Relaxed structures from a DFT study of a free-standing 2.95 nm thick (110) film of RuAl (Pm-3m); 14 atomic layers

They can include metastable forms, forms that only their symmetry keeps from distorting, and reference structures, such as a clean host or a free molecule. Many lattices were held, and may come from another functional.

A film (14 Al and 14 Ru atoms), relaxed in PBEsol:
28
Lattice="2.983 0 0 0 4.2186 0 0 0 42.4" pbc="T T F"
Al 1.492 0 7.526
Ru 0 2.109 7.54
Ru 0 0 9.627
Al 1.492 2.109 9.62
Al 1.492 0 11.716
Ru 0 2.109 11.714
Ru 0 0 13.818
Al 1.492 2.109 13.823
Al 1.492 0 15.926
Ru 0 2.109 15.929
Ru 0 0 18.035
Al 1.492 2.109 18.036
Al 1.492 0 20.144
Ru 0 2.109 20.145
Ru 0 0 22.255
Al 1.492 2.109 22.256
Al 1.492 0 24.364
Ru 0 2.109 24.365
Ru 0 0 26.471
Al 1.492 2.109 26.474
Al 1.492 0 28.577
Ru 0 2.109 28.582
Ru 0 0 30.686
Al 1.492 2.109 30.684
Al 1.492 0 32.78
Ru 0 2.109 32.773
Ru 0 0 34.86
Al 1.492 2.109 34.874

A film (14 Al and 14 Ru atoms), relaxed in r2SCAN:
28
Lattice="2.983 0 0 0 4.2186 0 0 0 42.4" pbc="T T F"
Al 1.492 0 7.538
Ru 0 2.109 7.508
Ru 0 0 9.623
Al 1.492 2.109 9.605
Al 1.492 0 11.717
Ru 0 2.109 11.71
Ru 0 0 13.825
Al 1.492 2.109 13.824
Al 1.492 0 15.934
Ru 0 2.109 15.932
Ru 0 0 18.039
Al 1.492 2.109 18.04
Al 1.492 0 20.147
Ru 0 2.109 20.146
Ru 0 0 22.254
Al 1.492 2.109 22.253
Al 1.492 0 24.36
Ru 0 2.109 24.361
Ru 0 0 26.468
Al 1.492 2.109 26.466
Al 1.492 0 28.576
Ru 0 2.109 28.575
Ru 0 0 30.69
Al 1.492 2.109 30.683
Al 1.492 0 32.795
Ru 0 2.109 32.777
Ru 0 0 34.892
Al 1.492 2.109 34.862

A film (14 Al and 14 Ru atoms, net moment 0.6 μB), relaxed in r2SCAN:
28
Lattice="2.983 0 0 0 4.2186 0 0 0 42.4" pbc="T T F"
Al 1.492 0 7.537
Ru 0 2.109 7.507
Ru 0 0 9.62
Al 1.492 2.109 9.607
Al 1.492 0 11.716
Ru 0 2.109 11.711
Ru 0 0 13.824
Al 1.492 2.109 13.823
Al 1.492 0 15.933
Ru 0 2.109 15.932
Ru 0 0 18.039
Al 1.492 2.109 18.04
Al 1.492 0 20.146
Ru 0 2.109 20.145
Ru 0 0 22.255
Al 1.492 2.109 22.254
Al 1.492 0 24.36
Ru 0 2.109 24.361
Ru 0 0 26.468
Al 1.492 2.109 26.467
Al 1.492 0 28.577
Ru 0 2.109 28.576
Ru 0 0 30.689
Al 1.492 2.109 30.684
Al 1.492 0 32.793
Ru 0 2.109 32.78
Ru 0 0 34.893
Al 1.492 2.109 34.863
